Relaxed structures from a DFT study of the etch step (*O)2Si(OH)2 + H2O(g) + NH3(g) → (*O)Si(OH)3 + *OH + NH3(g) (H2O breaking the Si-O back bond, with NH3 as the proton's relay; once the site has reacted with 1 H2O) on α-cristobalite SiO2(101) with 4.9 single silanols per nm²

They can include metastable forms, forms that only their symmetry keeps from distorting, and reference structures, such as a clean host or a free molecule. Many lattices were held, and may come from another functional. Learned potentials proposed many of the starting structures, and made any amorphous part.

A slab (23 H, 1 N, 66 O and 32 Si atoms), relaxed in r2SCAN+rVV10 with the first 40 atoms held:
122
Lattice="12.8567 0 0 -2.0524 12.6918 0 0 0 25" pbc="T T F"
H 7.08 2.814 6
H 3.353 5.987 6
H -0.375 9.16 6
H 8.755 12.333 6
H 1.73 0.184 6.474
H 10.859 3.357 6.474
H 7.132 6.53 6.474
H 3.405 9.703 6.474
O 5.86 1.102 7.332
O 2.133 4.275 7.332
O 11.262 7.448 7.332
O 7.535 10.621 7.332
Si 6.589 2.542 7.355
Si 2.862 5.715 7.355
Si -0.866 8.888 7.355
Si 8.264 12.061 7.355
Si 2.254 0.295 7.843
O 9.267 0.518 7.774
Si 11.383 3.467 7.843
O 5.539 3.691 7.774
Si 7.656 6.64 7.843
O 1.812 6.864 7.774
Si 3.929 9.813 7.843
O 10.941 10.037 7.774
O 0 2.816 7.898
O 9.129 5.989 7.898
O 5.402 9.162 7.898
O 1.675 12.335 7.898
Si 5.232 0.017 8.345
O 2.383 1.84 8.29
Si 1.505 3.19 8.345
O 11.512 5.013 8.29
Si 10.634 6.363 8.345
O 7.785 8.186 8.29
Si 6.907 9.536 8.345
O 4.058 11.358 8.29
O 7.806 2.577 8.414
O 4.078 5.75 8.414
O 0.351 8.923 8.414
O 9.481 12.096 8.414
Si 10.786 11.239 8.85
Si 9.103 1.716 8.852
O 10.406 2.67 8.867
Si 5.379 4.894 8.854
O 6.681 5.848 8.864
Si 1.648 8.066 8.851
O 2.955 9.017 8.864
O -0.774 12.201 8.862
O 5.289 0.676 9.819
O 1.515 3.855 9.813
O 10.612 7.004 9.829
O 6.966 10.146 9.829
O 8.898 1.096 10.345
O 1.409 7.503 10.342
O 5.195 4.32 10.354
O 10.646 10.663 10.351
H 5.348 11.972 10.904
O -0.074 2.318 11.228
Si 0.792 3.688 11.238
Si 4.577 0.541 11.259
Si 9.937 6.896 11.291
Si 6.247 9.994 11.268
O 1.816 11.783 11.31
O 9.04 5.547 11.358
O 5.499 8.573 11.41
O 5.144 11.173 11.406
O 3.469 1.713 11.464
O -0.174 4.94 11.535
O 9.018 8.187 11.589
Si 9.349 1.464 11.867
Si 5.612 4.555 11.903
Si 1.913 7.741 11.864
Si -1.747 10.991 11.87
O 9.496 3.058 12.031
O 3.37 7.079 12.034
O -1.681 12.584 12.126
O 10.8 0.832 12.215
O 7.075 3.926 12.217
O 2.055 9.31 12.208
O -0.281 10.422 12.209
O 5.72 6.11 12.29
O 5.686 0.799 12.39
Si 12.363 1.23 12.355
O 1.933 3.661 12.387
Si 8.624 4.375 12.396
O 11.115 6.876 12.398
Si 4.88 7.486 12.446
O 7.414 10.13 12.39
Si 1.295 10.717 12.42
Si 3.256 2.775 12.678
Si -0.417 6.014 12.73
O 4.54 3.753 12.819
O 0.854 7.006 12.846
Si 8.756 9.283 12.755
O 10.018 10.305 12.845
O 8.295 0.783 12.882
Si 6.808 0.663 13.546
O -0.21 1.838 13.841
O 8.842 4.808 13.936
O 1.582 11.34 13.896
O 4.901 8.029 13.961
H 8.168 12.246 14.044
H 0.723 1.827 14.112
O 2.886 2.003 14.066
O -0.76 5.245 14.123
H 9.725 5.082 14.218
O 8.567 8.57 14.191
H 2.52 11.376 14.157
H 3.375 1.206 14.304
H 6.607 2.747 14.325
H -0.352 4.387 14.283
H 5.457 8.769 14.255
O 4.474 11.959 14.311
O 6.595 1.838 14.642
H 5.16 11.306 14.56
H 7.773 8.826 14.684
H 9.181 11.441 15.031
N 8.258 11.864 14.983
O 6.315 10.106 15.217
H 7.092 10.799 15.185
H 8.255 12.656 15.619
H 6.074 10.005 16.144

A slab (23 H, 1 N, 66 O and 32 Si atoms), relaxed in r2SCAN+rVV10 with the first 40 atoms held:
122
Lattice="12.8567 0 0 -2.0524 12.6918 0 0 0 25" pbc="T T F"
H 7.08 2.814 6
H 3.353 5.987 6
H -0.375 9.16 6
H 8.755 12.333 6
H 1.73 0.184 6.474
H 10.859 3.357 6.474
H 7.132 6.53 6.474
H 3.405 9.703 6.474
O 5.86 1.102 7.332
O 2.133 4.275 7.332
O 11.262 7.448 7.332
O 7.535 10.621 7.332
Si 6.589 2.542 7.355
Si 2.862 5.715 7.355
Si -0.866 8.888 7.355
Si 8.264 12.061 7.355
Si 2.254 0.295 7.843
O 9.267 0.518 7.774
Si 11.383 3.467 7.843
O 5.539 3.691 7.774
Si 7.656 6.64 7.843
O 1.812 6.864 7.774
Si 3.929 9.813 7.843
O 10.941 10.037 7.774
O 0 2.816 7.898
O 9.129 5.989 7.898
O 5.402 9.162 7.898
O 1.675 12.335 7.898
Si 5.232 0.017 8.345
O 2.383 1.84 8.29
Si 1.505 3.19 8.345
O 11.512 5.013 8.29
Si 10.634 6.363 8.345
O 7.785 8.186 8.29
Si 6.907 9.536 8.345
O 4.058 11.358 8.29
O 7.806 2.577 8.414
O 4.078 5.75 8.414
O 0.351 8.923 8.414
O 9.481 12.096 8.414
Si 9.104 1.717 8.848
O 10.405 2.673 8.867
Si 5.379 4.893 8.851
O 6.68 5.849 8.865
Si 1.651 8.067 8.853
O 2.955 9.019 8.863
Si 10.785 11.238 8.853
O -0.775 12.2 8.861
O 5.284 0.662 9.828
O 1.509 3.852 9.814
O 10.588 7.018 9.826
O 6.972 10.15 9.822
O 8.896 1.094 10.333
O 5.198 4.309 10.348
O 1.448 7.505 10.353
O 10.64 10.663 10.356
H 5.352 12.007 10.851
O -0.071 2.314 11.244
Si 0.787 3.688 11.242
Si 6.205 10.015 11.236
Si 4.549 0.534 11.26
O 9.033 5.528 11.333
Si 9.906 6.894 11.286
O 5.411 8.606 11.344
O 5.107 11.201 11.324
O 1.749 11.794 11.3
O 3.467 1.735 11.447
O -0.182 4.943 11.528
O 8.948 8.153 11.62
Si 9.337 1.447 11.862
Si 5.613 4.551 11.894
Si 1.901 7.76 11.89
Si 11.075 10.985 11.887
O 9.489 3.044 12.041
O -1.697 12.577 12.141
O 10.788 0.827 12.204
O 7.07 3.931 12.231
O 5.726 6.121 12.239
O 3.361 7.128 12.156
O 2.03 9.331 12.23
O -0.317 10.411 12.24
O 5.626 0.755 12.43
Si 12.343 1.222 12.36
O 1.93 3.675 12.389
Si 8.626 4.367 12.388
O 11.089 6.877 12.388
Si 4.91 7.5 12.417
O 7.351 10.114 12.372
Si 1.254 10.735 12.43
Si 3.252 2.782 12.673
Si -0.442 6.018 12.718
O 8.252 0.781 12.835
O 4.534 3.769 12.818
O 0.826 7.015 12.843
Si 8.701 9.295 12.754
O 9.971 10.291 12.839
Si 6.796 0.585 13.536
O -0.257 1.836 13.852
O 8.864 4.84 13.918
O 5.252 8.001 13.928
O 1.562 11.368 13.897
O 2.892 2 14.056
O -0.794 5.243 14.107
H 0.666 1.805 14.151
H 9.769 5.05 14.188
O 8.499 8.687 14.247
H 4.94 8.863 14.221
H 2.498 11.373 14.166
O 4.546 11.843 14.242
H 3.365 1.187 14.274
H 6.552 2.655 14.345
H -0.366 4.397 14.277
H 7.748 8.092 14.369
O 6.622 1.749 14.665
H 5.34 11.444 14.72
H 10.494 1.049 15.073
H 7.264 10.342 15.103
H 8.961 1.417 15.523
O 6.634 10.957 15.502
H 7.119 11.828 15.603
N 9.748 0.802 15.718
H 10.079 1.036 16.649

A slab (23 H, 1 N, 66 O and 32 Si atoms), relaxed in r2SCAN+rVV10 with the first 40 atoms held:
122
Lattice="12.8567 0 0 -2.0524 12.6918 0 0 0 25" pbc="T T F"
H 7.08 2.814 6
H 3.353 5.987 6
H -0.375 9.16 6
H 8.755 12.333 6
H 1.73 0.184 6.474
H 10.859 3.357 6.474
H 7.132 6.53 6.474
H 3.405 9.703 6.474
O 5.86 1.102 7.332
O 2.133 4.275 7.332
O 11.262 7.448 7.332
O 7.535 10.621 7.332
Si 6.589 2.542 7.355
Si 2.862 5.715 7.355
Si -0.866 8.888 7.355
Si 8.264 12.061 7.355
Si 2.254 0.295 7.843
O 9.267 0.518 7.774
Si 11.383 3.467 7.843
O 5.539 3.691 7.774
Si 7.656 6.64 7.843
O 1.812 6.864 7.774
Si 3.929 9.813 7.843
O 10.941 10.037 7.774
O 0 2.816 7.898
O 9.129 5.989 7.898
O 5.402 9.162 7.898
O 1.675 12.335 7.898
Si 5.232 0.017 8.345
O 2.383 1.84 8.29
Si 1.505 3.19 8.345
O 11.512 5.013 8.29
Si 10.634 6.363 8.345
O 7.785 8.186 8.29
Si 6.907 9.536 8.345
O 4.058 11.358 8.29
O 7.806 2.577 8.414
O 4.078 5.75 8.414
O 0.351 8.923 8.414
O 9.481 12.096 8.414
Si 5.382 4.896 8.848
Si 1.647 8.066 8.846
Si 9.103 1.716 8.859
O 10.406 2.671 8.869
O 6.681 5.852 8.863
O 2.954 9.015 8.865
Si 10.786 11.238 8.853
O -0.775 12.201 8.863
O 5.252 0.671 9.82
O 1.514 3.845 9.819
O 10.633 7.027 9.816
O 6.969 10.14 9.831
O 1.401 7.482 10.329
O 8.895 1.125 10.366
O 5.218 4.329 10.353
O 10.646 10.661 10.356
H 5.405 12.026 10.91
O -0.068 2.291 11.232
Si 0.789 3.666 11.243
Si 4.558 0.556 11.275
O 9.053 5.511 11.256
Si 9.929 6.877 11.254
Si 6.233 10.01 11.266
O 5.409 8.622 11.373
O 5.169 11.222 11.389
O 1.78 11.808 11.364
O 3.474 1.753 11.49
O -0.188 4.917 11.531
O 8.97 8.134 11.568
Si 9.338 1.467 11.902
Si 5.633 4.596 11.894
Si 1.885 7.733 11.851
Si -1.764 10.969 11.887
O 9.503 3.064 12.094
O 3.344 7.076 12.057
O 10.79 0.836 12.234
O 7.089 3.978 12.248
O 5.751 6.165 12.246
O 2.042 9.302 12.18
O -0.298 10.399 12.233
O -1.704 12.558 12.163
O 5.694 0.816 12.371
Si 12.355 1.217 12.37
O 1.917 3.655 12.404
Si 8.647 4.405 12.369
O 11.083 6.85 12.387
Si 4.862 7.504 12.407
O 7.396 10.077 12.392
Si 1.279 10.707 12.45
Si 3.278 2.826 12.697
Si -0.44 5.997 12.716
Si 8.736 9.234 12.741
O 4.544 3.833 12.812
O 0.826 6.998 12.834
O 9.992 10.259 12.838
O 8.273 0.818 12.916
Si 6.778 0.639 13.56
O -0.216 1.85 13.846
O 8.922 4.995 13.859
O 5.035 8.01 13.942
O 1.581 11.233 13.948
O 2.986 2.106 14.125
H 9.847 5.031 14.147
O -0.796 5.232 14.109
H 0.699 1.784 14.159
O 8.547 8.54 14.192
H 2.517 11.398 14.17
H 6.596 2.728 14.322
H -0.343 4.402 14.298
H 8.515 7.58 14.259
H 4.409 8.654 14.286
O 4.436 11.927 14.276
H 8.382 12.62 14.525
H 3.721 1.698 14.596
O 6.506 1.825 14.645
H 5.154 11.332 14.685
H 6.41 9.587 14.899
H 9.309 11.349 14.939
N 8.505 11.897 15.228
O 6.203 10.419 15.344
H 7.067 10.93 15.338
H 8.757 12.362 16.094

A slab (20 H, 66 O and 32 Si atoms), relaxed in r2SCAN+rVV10 with the first 40 atoms held:
118
Lattice="12.8567 0 0 -2.0524 12.6918 0 0 0 25" pbc="T T F"
H 7.08 2.814 6
H 3.353 5.987 6
H -0.375 9.16 6
H 8.755 12.333 6
H 1.73 0.184 6.474
H 10.859 3.357 6.474
H 7.132 6.53 6.474
H 3.405 9.703 6.474
O 5.86 1.102 7.332
O 2.133 4.275 7.332
O 11.262 7.448 7.332
O 7.535 10.621 7.332
Si 6.589 2.542 7.355
Si 2.862 5.715 7.355
Si -0.866 8.888 7.355
Si 8.264 12.061 7.355
Si 2.254 0.295 7.843
O 9.267 0.518 7.774
Si 11.383 3.467 7.843
O 5.539 3.691 7.774
Si 7.656 6.64 7.843
O 1.812 6.864 7.774
Si 3.929 9.813 7.843
O 10.941 10.037 7.774
O 0 2.816 7.898
O 9.129 5.989 7.898
O 5.402 9.162 7.898
O 1.675 12.335 7.898
Si 5.232 0.017 8.345
O 2.383 1.84 8.29
Si 1.505 3.19 8.345
O 11.512 5.013 8.29
Si 10.634 6.363 8.345
O 7.785 8.186 8.29
Si 6.907 9.536 8.345
O 4.058 11.358 8.29
O 7.806 2.577 8.414
O 4.078 5.75 8.414
O 0.351 8.923 8.414
O 9.481 12.096 8.414
Si 9.109 1.722 8.846
Si 10.776 11.237 8.849
O 10.409 2.679 8.866
Si 5.379 4.893 8.852
O 6.681 5.848 8.865
Si 1.651 8.066 8.853
O 2.954 9.02 8.866
O -0.774 12.189 8.866
O 1.53 3.866 9.809
O 10.658 7.021 9.817
O 6.923 10.158 9.832
O 5.25 0.601 9.857
O 8.942 1.147 10.347
O 5.2 4.301 10.346
O 10.536 10.66 10.337
O 1.452 7.493 10.352
O 0.162 2.171 11.244
O 9.142 5.397 11.207
Si 9.957 6.799 11.246
O 5.468 8.464 11.24
Si 4.468 0.438 11.262
Si 0.876 3.624 11.257
Si 6.199 9.911 11.257
O 1.614 11.717 11.267
O 3.45 1.7 11.411
O -0.186 4.797 11.584
O 8.955 8.02 11.57
O 5.078 11.034 11.569
H 5.406 11.936 11.711
Si 9.471 1.418 11.85
Si 5.669 4.495 11.884
Si 1.911 7.7 11.892
Si 11.022 10.848 11.867
O 10.936 0.797 12.097
O 7.151 3.905 12.149
O 3.378 7.089 12.148
O -0.393 10.152 12.066
O 9.579 2.992 12.202
O -1.63 12.41 12.237
O 5.744 6.053 12.282
O 2.003 9.267 12.286
Si 12.489 1.12 12.362
O 2.038 3.699 12.385
Si 8.693 4.337 12.354
O 11.109 6.785 12.384
Si 4.931 7.447 12.39
O 7.358 9.973 12.394
Si 1.128 10.62 12.35
O 5.44 0.594 12.549
Si 3.312 2.734 12.659
Si -0.425 5.922 12.73
Si 8.685 9.117 12.737
O 8.432 0.631 12.797
O 4.644 3.649 12.815
O 0.847 6.914 12.831
O 9.948 10.128 12.841
H 3.685 12.523 13.078
O -0.152 1.772 13.842
O 8.933 5.021 13.813
O 1.308 11.36 13.796
O 5.145 8.117 13.853
O 2.931 1.938 14.031
H 6.511 2.223 14.116
H 9.844 4.991 14.142
O -0.788 5.196 14.145
O 8.349 8.358 14.138
H 3.388 1.101 14.188
H 0.768 1.757 14.155
H 6.054 8.152 14.181
H 5.205 11.087 14.221
H -0.354 4.357 14.337
H 8.709 7.472 14.27
Si 7.938 0.541 14.358
O 4.866 11.959 14.451
H 1.289 10.815 14.586
O 7.148 1.892 14.761
O 9.18 0.281 15.36
H 9.897 0.917 15.409

A slab (20 H, 66 O and 32 Si atoms), relaxed in r2SCAN+rVV10 with the first 40 atoms held:
118
Lattice="12.8567 0 0 -2.0524 12.6918 0 0 0 25" pbc="T T F"
H 7.08 2.814 6
H 3.353 5.987 6
H -0.375 9.16 6
H 8.755 12.333 6
H 1.73 0.184 6.474
H 10.859 3.357 6.474
H 7.132 6.53 6.474
H 3.405 9.703 6.474
O 5.86 1.102 7.332
O 2.133 4.275 7.332
O 11.262 7.448 7.332
O 7.535 10.621 7.332
Si 6.589 2.542 7.355
Si 2.862 5.715 7.355
Si -0.866 8.888 7.355
Si 8.264 12.061 7.355
Si 2.254 0.295 7.843
O 9.267 0.518 7.774
Si 11.383 3.467 7.843
O 5.539 3.691 7.774
Si 7.656 6.64 7.843
O 1.812 6.864 7.774
Si 3.929 9.813 7.843
O 10.941 10.037 7.774
O 0 2.816 7.898
O 9.129 5.989 7.898
O 5.402 9.162 7.898
O 1.675 12.335 7.898
Si 5.232 0.017 8.345
O 2.383 1.84 8.29
Si 1.505 3.19 8.345
O 11.512 5.013 8.29
Si 10.634 6.363 8.345
O 7.785 8.186 8.29
Si 6.907 9.536 8.345
O 4.058 11.358 8.29
O 7.806 2.577 8.414
O 4.078 5.75 8.414
O 0.351 8.923 8.414
O 9.481 12.096 8.414
Si 9.109 1.722 8.845
Si 10.777 11.237 8.848
O 10.409 2.679 8.866
Si 5.379 4.893 8.852
O 6.681 5.847 8.865
Si 1.651 8.066 8.853
O 2.953 9.02 8.866
O -0.775 12.19 8.866
O 1.526 3.865 9.81
O 10.655 7.02 9.817
O 6.923 10.159 9.831
O 5.25 0.603 9.855
O 8.943 1.142 10.345
O 5.202 4.303 10.348
O 10.54 10.655 10.335
O 1.452 7.495 10.352
O 9.133 5.406 11.213
Si 9.952 6.805 11.247
O 5.469 8.466 11.241
Si 4.467 0.444 11.26
O 0.149 2.181 11.253
Si 0.871 3.63 11.259
Si 6.198 9.915 11.256
O 1.611 11.724 11.267
O 3.449 1.707 11.407
O -0.185 4.808 11.586
O 8.955 8.03 11.569
O 5.074 11.036 11.564
H 5.4 11.94 11.701
Si 9.47 1.418 11.848
Si 5.667 4.497 11.887
Si 1.913 7.705 11.891
Si 11.025 10.851 11.864
O 10.932 0.794 12.104
O 3.378 7.09 12.147
O -0.389 10.158 12.072
O 9.578 2.995 12.187
O 7.148 3.904 12.157
O -1.627 12.415 12.221
O 5.743 6.056 12.284
O 2.009 9.272 12.283
Si 12.485 1.12 12.364
O 2.033 3.7 12.388
Si 8.691 4.338 12.355
O 11.104 6.791 12.385
Si 4.931 7.45 12.391
O 7.356 9.981 12.394
Si 1.133 10.625 12.353
O 5.44 0.604 12.545
Si 3.31 2.737 12.658
Si -0.426 5.934 12.73
Si 8.685 9.127 12.736
O 8.429 0.635 12.795
O 4.638 3.654 12.816
O 0.847 6.925 12.831
O 9.948 10.138 12.839
H 3.683 12.534 13.078
O 8.936 5.008 13.818
O 1.323 11.36 13.8
O -0.154 1.75 13.852
O 5.137 8.122 13.854
O 2.927 1.935 14.026
H 9.847 4.979 14.146
O -0.79 5.216 14.15
O 8.347 8.37 14.138
H 3.385 1.097 14.181
H 0.768 1.742 14.157
H 6.549 2.236 14.159
H 6.045 8.154 14.188
H 5.18 11.08 14.217
H 8.728 7.496 14.286
Si 7.947 0.522 14.358
H -0.317 4.408 14.377
O 4.851 11.958 14.441
H 1.388 10.805 14.581
O 7.181 1.877 14.793
O 9.193 0.224 15.342
H 9.957 0.805 15.336

A slab (20 H, 66 O and 32 Si atoms), relaxed in r2SCAN+rVV10 with the first 40 atoms held:
118
Lattice="12.8567 0 0 -2.0524 12.6918 0 0 0 25" pbc="T T F"
H 7.08 2.814 6
H 3.353 5.987 6
H -0.375 9.16 6
H 8.755 12.333 6
H 1.73 0.184 6.474
H 10.859 3.357 6.474
H 7.132 6.53 6.474
H 3.405 9.703 6.474
O 5.86 1.102 7.332
O 2.133 4.275 7.332
O 11.262 7.448 7.332
O 7.535 10.621 7.332
Si 6.589 2.542 7.355
Si 2.862 5.715 7.355
Si -0.866 8.888 7.355
Si 8.264 12.061 7.355
Si 2.254 0.295 7.843
O 9.267 0.518 7.774
Si 11.383 3.467 7.843
O 5.539 3.691 7.774
Si 7.656 6.64 7.843
O 1.812 6.864 7.774
Si 3.929 9.813 7.843
O 10.941 10.037 7.774
O 0 2.816 7.898
O 9.129 5.989 7.898
O 5.402 9.162 7.898
O 1.675 12.335 7.898
Si 5.232 0.017 8.345
O 2.383 1.84 8.29
Si 1.505 3.19 8.345
O 11.512 5.013 8.29
Si 10.634 6.363 8.345
O 7.785 8.186 8.29
Si 6.907 9.536 8.345
O 4.058 11.358 8.29
O 7.806 2.577 8.414
O 4.078 5.75 8.414
O 0.351 8.923 8.414
O 9.481 12.096 8.414
Si 9.108 1.719 8.846
Si 10.78 11.239 8.85
O 10.406 2.679 8.866
Si 5.378 4.892 8.852
O 6.682 5.845 8.866
Si 1.651 8.065 8.853
O 2.956 9.018 8.866
O -0.774 12.194 8.865
O 5.257 0.634 9.84
O 1.538 3.873 9.805
O 10.653 7.003 9.827
O 6.901 10.162 9.834
O 8.942 1.112 10.335
O 5.188 4.302 10.347
O 1.446 7.493 10.35
O 10.574 10.665 10.344
Si 4.493 0.422 11.248
O 0.133 2.2 11.222
Si 0.87 3.64 11.247
O 1.691 11.679 11.213
O 9.126 5.431 11.276
Si 9.973 6.813 11.273
O 5.579 8.385 11.275
Si 6.233 9.868 11.278
O 3.431 1.638 11.455
O -0.175 4.822 11.577
O 9.006 8.059 11.595
O 5.048 10.904 11.659
H 5.22 11.856 11.661
Si 9.482 1.395 11.834
Si 5.664 4.451 11.887
Si 1.937 7.697 11.883
Si 11.078 10.887 11.867
O 10.946 0.771 12.088
O 9.599 2.981 12.121
O 7.15 3.85 12.112
O 3.403 7.063 12.093
O -0.336 10.21 12.096
O -1.587 12.456 12.209
Si 12.491 1.14 12.345
Si 8.686 4.295 12.346
O 5.739 5.99 12.346
O 2.054 9.26 12.268
O 2.033 3.689 12.377
O 11.13 6.795 12.406
Si 4.949 7.401 12.407
O 7.409 10.001 12.386
Si 1.201 10.627 12.351
O 5.534 0.414 12.485
Si 3.284 2.706 12.67
Si -0.4 5.932 12.742
Si 8.742 9.169 12.749
O 8.446 0.636 12.803
O 4.645 3.577 12.804
O 0.878 6.918 12.834
O 10 10.184 12.848
H 5.798 1.189 13.01
O -0.153 1.793 13.824
H 5.139 11.206 13.768
O 1.346 11.327 13.82
O 8.878 4.841 13.868
O 5.074 8.081 13.87
H 0.764 1.776 14.142
O 2.895 1.928 14.051
H 3.239 1.033 14.174
H 9.789 4.842 14.197
O -0.753 5.193 14.151
H 5.958 8.235 14.226
O 8.407 8.458 14.173
H 2.227 11.296 14.21
H -0.335 4.343 14.33
Si 7.947 0.515 14.354
H 8.917 7.686 14.436
O 6.747 1.606 14.589
O 5.306 11.72 14.572
H 7 2.5 14.837
H 9.922 0.387 15.431
O 9.122 0.917 15.395

A slab (20 H, 66 O and 32 Si atoms), relaxed in r2SCAN+rVV10 with the first 40 atoms held:
118
Lattice="12.8567 0 0 -2.0524 12.6918 0 0 0 25" pbc="T T F"
H 7.08 2.814 6
H 3.353 5.987 6
H -0.375 9.16 6
H 8.755 12.333 6
H 1.73 0.184 6.474
H 10.859 3.357 6.474
H 7.132 6.53 6.474
H 3.405 9.703 6.474
O 5.86 1.102 7.332
O 2.133 4.275 7.332
O 11.262 7.448 7.332
O 7.535 10.621 7.332
Si 6.589 2.542 7.355
Si 2.862 5.715 7.355
Si -0.866 8.888 7.355
Si 8.264 12.061 7.355
Si 2.254 0.295 7.843
O 9.267 0.518 7.774
Si 11.383 3.467 7.843
O 5.539 3.691 7.774
Si 7.656 6.64 7.843
O 1.812 6.864 7.774
Si 3.929 9.813 7.843
O 10.941 10.037 7.774
O 0 2.816 7.898
O 9.129 5.989 7.898
O 5.402 9.162 7.898
O 1.675 12.335 7.898
Si 5.232 0.017 8.345
O 2.383 1.84 8.29
Si 1.505 3.19 8.345
O 11.512 5.013 8.29
Si 10.634 6.363 8.345
O 7.785 8.186 8.29
Si 6.907 9.536 8.345
O 4.058 11.358 8.29
O 7.806 2.577 8.414
O 4.078 5.75 8.414
O 0.351 8.923 8.414
O 9.481 12.096 8.414
Si 9.111 1.72 8.846
Si 1.649 8.061 8.845
Si 10.777 11.239 8.849
O 10.408 2.682 8.865
Si 5.38 4.893 8.854
O 6.681 5.848 8.865
O 2.95 9.022 8.868
O -0.77 12.188 8.867
O 1.535 3.922 9.773
O 10.674 7.013 9.82
O 6.925 10.161 9.833
O 5.197 0.579 9.881
O 8.961 1.133 10.34
O 1.436 7.435 10.318
O 10.543 10.671 10.34
O 5.221 4.3 10.353
O 0.314 2.149 11.205
Si 0.908 3.652 11.221
O 9.194 5.371 11.225
Si 4.505 0.466 11.34
Si 9.999 6.779 11.26
O 5.495 8.469 11.254
Si 6.26 9.897 11.283
O 1.668 11.743 11.474
O 3.471 1.702 11.569
O -0.218 4.757 11.57
O 8.999 7.992 11.595
O 5.178 11.043 11.668
Si 9.555 1.383 11.827
Si 1.947 7.616 11.84
Si 5.719 4.501 11.883
Si 11.072 10.842 11.858
H 5.563 11.921 11.867
O 11.052 0.809 11.965
O 3.419 6.996 12.042
O -0.346 10.121 12.001
O 7.191 3.883 12.146
O 9.617 2.954 12.204
O 2.074 9.191 12.191
Si 12.586 1.122 12.321
O 2.095 3.841 12.299
O 5.822 6.062 12.27
O -1.546 12.395 12.25
Si 8.738 4.299 12.354
O 11.152 6.773 12.396
Si 4.944 7.418 12.364
O 7.43 9.933 12.398
Si 1.167 10.508 12.384
O 5.597 0.593 12.531
Si 3.306 2.857 12.714
Si -0.398 5.881 12.73
O 8.595 0.519 12.796
O 4.692 3.693 12.845
O 0.897 6.851 12.809
Si 8.759 9.097 12.761
O 10.017 10.116 12.842
H 4.701 11.033 13.509
H 8.209 0.929 13.596
O -0.093 1.817 13.783
O 8.958 4.943 13.835
O 5.015 8.071 13.844
O 1.276 10.9 13.98
Si 5.838 0.26 14.108
H 0.825 1.867 14.106
O 2.812 2.263 14.137
O -0.748 5.155 14.146
H 9.871 4.928 14.161
H 5.883 8.253 14.224
O 8.454 8.369 14.18
H -0.364 4.284 14.305
H 8.808 7.485 14.324
O 4.346 11.458 14.31
H 1.855 10.299 14.465
H 3.419 1.64 14.602
H 6.667 2.29 14.591
O 6.908 1.362 14.683
H 1.81 12.36 14.795
O 4.465 0.42 14.984

A slab (20 H, 66 O and 32 Si atoms), relaxed in r2SCAN+rVV10 with the first 40 atoms held:
118
Lattice="12.8567 0 0 -2.0524 12.6918 0 0 0 25" pbc="T T F"
H 7.08 2.814 6
H 3.353 5.987 6
H -0.375 9.16 6
H 8.755 12.333 6
H 1.73 0.184 6.474
H 10.859 3.357 6.474
H 7.132 6.53 6.474
H 3.405 9.703 6.474
O 5.86 1.102 7.332
O 2.133 4.275 7.332
O 11.262 7.448 7.332
O 7.535 10.621 7.332
Si 6.589 2.542 7.355
Si 2.862 5.715 7.355
Si -0.866 8.888 7.355
Si 8.264 12.061 7.355
Si 2.254 0.295 7.843
O 9.267 0.518 7.774
Si 11.383 3.467 7.843
O 5.539 3.691 7.774
Si 7.656 6.64 7.843
O 1.812 6.864 7.774
Si 3.929 9.813 7.843
O 10.941 10.037 7.774
O 0 2.816 7.898
O 9.129 5.989 7.898
O 5.402 9.162 7.898
O 1.675 12.335 7.898
Si 5.232 0.017 8.345
O 2.383 1.84 8.29
Si 1.505 3.19 8.345
O 11.512 5.013 8.29
Si 10.634 6.363 8.345
O 7.785 8.186 8.29
Si 6.907 9.536 8.345
O 4.058 11.358 8.29
O 7.806 2.577 8.414
O 4.078 5.75 8.414
O 0.351 8.923 8.414
O 9.481 12.096 8.414
Si 9.112 1.721 8.847
Si 1.649 8.061 8.845
Si 10.776 11.238 8.848
O 10.409 2.681 8.865
Si 5.379 4.893 8.853
O 6.681 5.849 8.864
O 2.949 9.022 8.868
O -0.77 12.186 8.867
O 1.534 3.912 9.778
O 10.68 7.016 9.817
O 6.925 10.165 9.832
O 5.201 0.568 9.889
O 8.96 1.144 10.345
O 5.212 4.3 10.348
O 1.437 7.425 10.314
O 10.535 10.671 10.339
O 0.297 2.137 11.203
Si 0.9 3.638 11.223
O 9.218 5.348 11.207
O 5.486 8.468 11.235
Si 10.005 6.764 11.254
Si 6.26 9.89 11.279
Si 4.512 0.459 11.35
O 1.676 11.738 11.497
O 3.485 1.699 11.58
O -0.222 4.748 11.569
O 8.991 7.968 11.59
O 5.184 11.036 11.68
Si 9.541 1.385 11.838
Si 1.949 7.61 11.835
Si 5.717 4.504 11.877
Si 11.061 10.834 11.858
H 5.579 11.904 11.91
O 11.035 0.804 11.986
O 3.42 6.992 12.044
O -0.354 10.119 11.994
O 7.191 3.888 12.112
O 9.606 2.948 12.242
O 2.074 9.188 12.171
Si 12.574 1.115 12.325
O 2.079 3.818 12.309
Si 8.73 4.301 12.35
O 5.833 6.068 12.255
O -1.564 12.385 12.259
O 11.156 6.77 12.393
Si 4.948 7.416 12.351
O 7.429 9.911 12.397
Si 1.157 10.494 12.39
O 5.6 0.586 12.556
Si 3.313 2.859 12.719
Si -0.396 5.876 12.727
O 8.575 0.508 12.792
O 4.676 3.721 12.836
O 0.9 6.844 12.804
Si 8.757 9.071 12.756
O 10.01 10.096 12.839
H 4.532 10.883 13.435
H 8.168 0.905 13.587
O -0.093 1.814 13.785
O 8.948 4.99 13.814
O 5.035 8.078 13.828
O 1.239 10.835 13.998
Si 5.763 0.137 14.106
H 0.829 1.869 14.097
O 2.827 2.26 14.145
H 9.861 4.968 14.141
O -0.744 5.149 14.144
H 5.912 8.234 14.199
O 8.46 8.334 14.173
O 4.096 11.262 14.224
H -0.373 4.27 14.289
H 8.742 7.416 14.266
H 2.001 10.388 14.396
H 3.431 1.64 14.611
O 6.884 1.172 14.707
H 1.724 12.324 14.843
O 4.42 0.353 15.017
H 7.007 1.186 15.66
